Relaxed structures: P-6m2 NbN(10-10) on Pnma FeB(210)

4 cells of NbN(10-10) on 1 of FeB(210), with [1-213] along [001]; the film is strained by −0.5% and −3.5% in the plane and +1.2% along its normal. The learned potential PET-MAD placed the film on the substrate, for up to three pairs of terminations. DFT then relaxed up to 6 Å on each side of the interface, with the rest of the substrate held and the rest of the film rigid, and the same atoms of each slab alone.

The interface (24 B, 24 Fe, 20 N and 20 Nb atoms), relaxed in r2SCAN+rVV10:
88
Lattice="4.0674 0 0 0 8.0003 0 0 0 38.4" pbc="T T F"
B 1.568 3.647 7.54
B 0.466 7.647 7.54
Fe 1.55 1.514 7.681
Fe 0.484 5.514 7.681
Fe 3.583 3.109 8.112
Fe 2.518 7.109 8.112
B 3.602 0.977 8.253
B 2.499 4.977 8.253
B 0.466 1.772 9.536
B 1.568 5.772 9.536
Fe 1.55 3.639 9.677
Fe 0.484 7.639 9.677
Fe 2.518 1.234 10.108
Fe 3.583 5.234 10.108
B 3.602 3.102 10.249
B 2.499 7.102 10.249
B 0.466 3.897 11.532
B 1.568 7.897 11.532
Fe 0.484 1.764 11.673
Fe 1.55 5.764 11.673
Fe 2.518 3.36 12.104
Fe 3.583 7.36 12.104
B 2.499 1.227 12.245
B 3.602 5.227 12.245
B 1.568 2.022 13.528
B 0.466 6.022 13.528
Fe 0.484 3.889 13.669
Fe 1.55 7.89 13.669
Fe 3.588 1.516 14.081
Fe 2.515 5.505 14.113
B 2.487 3.384 14.227
B 3.591 7.372 14.235
B 0.458 0.203 15.489
B 1.561 4.187 15.547
Fe 1.581 2.04 15.639
Fe 0.49 6.079 15.679
Fe 3.591 3.693 16.025
Fe 2.509 7.682 16.107
B 3.64 1.564 16.205
B 2.451 5.513 16.302
B 0.592 2.373 17.489
Fe 0.428 0.218 17.579
B 1.542 6.323 17.606
Fe 1.577 4.169 17.852
Fe 2.682 1.898 17.989
B 3.641 3.765 17.997
Fe 3.572 5.879 18.028
B 2.279 7.702 18.38
N 1.645 0.021 19.75
N 3.517 2.024 19.839
N 1.563 4.055 19.868
N 3.642 6.038 19.93
Nb 3.633 0.043 20.536
Nb 1.568 2.055 20.532
Nb 3.603 4.04 20.526
Nb 1.593 6.026 20.541
N 0.564 1.049 22.237
N 2.592 3.053 22.253
N 0.57 5.053 22.26
N 2.597 7.054 22.253
Nb 2.595 1.055 23.117
Nb 0.56 3.054 23.122
Nb 2.596 5.055 23.125
Nb 0.563 7.055 23.121
N 1.58 0.055 24.83
N 3.614 2.055 24.83
N 1.58 4.055 24.83
N 3.614 6.055 24.83
Nb 3.612 0.056 25.702
Nb 1.578 2.056 25.702
Nb 3.612 4.056 25.702
Nb 1.578 6.056 25.702
N 0.559 1.057 27.415
N 2.593 3.057 27.415
N 0.559 5.057 27.415
N 2.593 7.057 27.415
Nb 2.593 1.056 28.294
Nb 0.56 3.057 28.294
Nb 2.593 5.056 28.294
Nb 0.56 7.057 28.294
N 1.578 0.056 29.976
N 3.611 2.056 29.976
N 1.578 4.056 29.976
N 3.611 6.056 29.976
Nb 3.614 0.06 30.872
Nb 1.58 2.06 30.872
Nb 3.614 4.06 30.872
Nb 1.58 6.06 30.872

The strained slab of P-6m2 NbN(10-10) alone (20 N and 20 Nb atoms), relaxed in r2SCAN+rVV10:
40
Lattice="4.0674 0 0 0 8.0003 0 0 0 25.6" pbc="T T F"
N 1.582 0.271 7.28
N 3.616 2.271 7.28
N 1.582 4.271 7.28
N 3.616 6.271 7.279
Nb 3.615 0.271 7.908
Nb 1.582 2.271 7.908
Nb 3.616 4.271 7.908
Nb 1.582 6.271 7.908
N 0.565 1.271 9.673
N 2.599 3.271 9.672
N 0.565 5.271 9.673
N 2.599 7.271 9.673
Nb 2.599 1.271 10.542
Nb 0.565 3.271 10.541
Nb 2.599 5.271 10.542
Nb 0.565 7.271 10.541
N 1.582 0.272 12.267
N 3.615 2.272 12.267
N 1.582 4.272 12.267
N 3.615 6.272 12.267
Nb 3.613 0.273 13.139
Nb 1.579 2.273 13.139
Nb 3.613 4.273 13.139
Nb 1.579 6.273 13.139
N 0.56 1.274 14.852
N 2.594 3.274 14.852
N 0.56 5.274 14.852
N 2.594 7.274 14.852
Nb 2.595 1.274 15.731
Nb 0.561 3.274 15.731
Nb 2.595 5.274 15.731
Nb 0.561 7.274 15.731
N 1.579 0.273 17.413
N 3.613 2.273 17.413
N 1.579 4.273 17.413
N 3.613 6.273 17.413
Nb 3.615 0.277 18.308
Nb 1.581 2.277 18.308
Nb 3.615 4.277 18.308
Nb 1.581 6.277 18.308
